Relaxed crystal structures

RbNa2Bi (Pmmn), relaxed in r2SCAN+rVV10:
{"group": "Pmmn", "origin": 2, "cell": {"a": 5.465, "b": 7.406, "c": 7.349}, "sites": [["Rb", "2a", 0.25, 0.25, 0.0915], ["Na", "4e", 0.25, 0.0297, 0.6184], ["Bi", "2b", 0.25, 0.75, 0.2844]]}
